Relaxed crystal structures

Zr4CuP (I422), relaxed in r2SCAN:
{"group": "I422", "cell": {"a": 6.461, "c": 5.403}, "sites": [["Zr", "8j", 0.158, 0.658, 0.25], ["Cu", "2a", 0, 0, 0], ["P", "2b", 0, 0, 0.5]]}

Zr4RhP (P4/mcc), relaxed in r2SCAN:
{"group": "P4/mcc", "cell": {"a": 6.475, "c": 5.509}, "sites": [["Zr", "8m", 0.1638, 0.3406, 0], ["Rh", "2a", 0, 0, 0.25], ["P", "2c", 0.5, 0.5, 0.25]]}

Zr4PdP (P4/mcc), relaxed in r2SCAN:
{"group": "P4/mcc", "cell": {"a": 6.54, "c": 5.434}, "sites": [["Zr", "8m", 0.1639, 0.3487, 0], ["Pd", "2a", 0, 0, 0.25], ["P", "2c", 0.5, 0.5, 0.25]]}

Mo4SiP (P4/mcc), relaxed in r2SCAN:
{"group": "P4/mcc", "cell": {"a": 5.88, "c": 4.913}, "sites": [["Mo", "8m", 0.1616, 0.3448, 0], ["Si", "2a", 0, 0, 0.25], ["P", "2c", 0.5, 0.5, 0.25]]}

Ti4CuP (P4/mcc), relaxed in r2SCAN:
{"group": "P4/mcc", "cell": {"a": 6.041, "c": 4.912}, "sites": [["Ti", "8m", 0.1583, 0.3507, 0], ["Cu", "2a", 0, 0, 0.25], ["P", "2c", 0.5, 0.5, 0.25]]}

Zr4ZnP (P4/mcc), relaxed in r2SCAN:
{"group": "P4/mcc", "cell": {"a": 6.525, "c": 5.427}, "sites": [["Zr", "8m", 0.1626, 0.3514, 0], ["Zn", "2a", 0, 0, 0.25], ["P", "2c", 0.5, 0.5, 0.25]]}

Zr4RuP (P4/mcc), relaxed in r2SCAN:
{"group": "P4/mcc", "cell": {"a": 6.375, "c": 5.763}, "sites": [["Zr", "8m", 0.1663, 0.3324, 0], ["Ru", "2a", 0, 0, 0.25], ["P", "2c", 0.5, 0.5, 0.25]]}

Zr4FeP (P4/mcc), no spin, relaxed in r2SCAN:
{"group": "P4/mcc", "cell": {"a": 6.334, "c": 5.616}, "sites": [["Zr", "8m", 0.1602, 0.3239, 0], ["Fe", "2a", 0, 0, 0.25], ["P", "2c", 0.5, 0.5, 0.25]]}

Ta4SiP (P4/mcc), relaxed in r2SCAN:
{"group": "P4/mcc", "cell": {"a": 6.068, "c": 5.119}, "sites": [["Ta", "8m", 0.1688, 0.339, 0], ["Si", "2a", 0, 0, 0.25], ["P", "2c", 0.5, 0.5, 0.25]]}

Ta4GeP (P4/mcc), relaxed in r2SCAN:
{"group": "P4/mcc", "cell": {"a": 6.097, "c": 5.186}, "sites": [["Ta", "8m", 0.173, 0.346, 0], ["Ge", "2a", 0, 0, 0.25], ["P", "2c", 0.5, 0.5, 0.25]]}

Ta4AlP (P4/mcc), relaxed in r2SCAN:
{"group": "P4/mcc", "cell": {"a": 6.158, "c": 5.139}, "sites": [["Ta", "8m", 0.1734, 0.3505, 0], ["Al", "2a", 0, 0, 0.25], ["P", "2c", 0.5, 0.5, 0.25]]}

Ta4FeP (P4/mcc), relaxed in PBEsol:
{"group": "P4/mcc", "cell": {"a": 6.048, "c": 5.028}, "sites": [["Ta", "8m", 0.1571, 0.3306, 0], ["Fe", "2a", 0, 0, 0.25], ["P", "2c", 0.5, 0.5, 0.25]]}

Ta4RuP (P4/mcc), relaxed in PBEsol:
{"group": "P4/mcc", "cell": {"a": 6.128, "c": 5.148}, "sites": [["Ta", "8m", 0.166, 0.3424, 0], ["Ru", "2a", 0, 0, 0.25], ["P", "2c", 0.5, 0.5, 0.25]]}

Ta4SiP (P4/mcc), relaxed in PBEsol:
{"group": "P4/mcc", "cell": {"a": 6.041, "c": 5.099}, "sites": [["Ta", "8m", 0.1688, 0.3398, 0], ["Si", "2a", 0, 0, 0.25], ["P", "2c", 0.5, 0.5, 0.25]]}
